Relaxed crystal structures

Ti3Ni5 (P4/mmm), relaxed in r2SCAN:
{"group": "P4/mmm", "cell": {"a": 3.071, "c": 10.565}, "sites": [["Ti", "1a", 0, 0, 0], ["Ti", "2h", 0.5, 0.5, 0.3603], ["Ni", "1b", 0, 0, 0.5], ["Ni", "2g", 0, 0, 0.2511], ["Ni", "2h", 0.5, 0.5, 0.1226]]}

Ni5Cu3 (R-3m), relaxed in r2SCAN:
{"group": "R-3m", "cell": {"a": 4.949, "c": 12.19}, "sites": [["Ni", "3a", 0, 0, 0], ["Ni", "3b", 0, 0, 0.5], ["Ni", "9d", 0.5, 0, 0.5], ["Cu", "9e", 0.5, 0, 0]]}

Cr3Ni5 (Cmmm), relaxed in r2SCAN:
{"group": "Cmmm", "cell": {"a": 7.112, "b": 7.218, "c": 3.538}, "sites": [["Cr", "2a", 0, 0, 0], ["Cr", "4h", 0.2518, 0, 0.5], ["Ni", "2b", 0.5, 0, 0], ["Ni", "4e", 0.25, 0.25, 0], ["Ni", "4j", 0, 0.254, 0.5]]}

Ni5Pd3 (P4/mmm), relaxed in r2SCAN:
{"group": "P4/mmm", "cell": {"a": 2.633, "c": 14.18}, "sites": [["Ni", "1a", 0, 0, 0], ["Ni", "2g", 0, 0, 0.2228], ["Ni", "2h", 0.5, 0.5, 0.1128], ["Pd", "1b", 0, 0, 0.5], ["Pd", "2h", 0.5, 0.5, 0.3506]]}
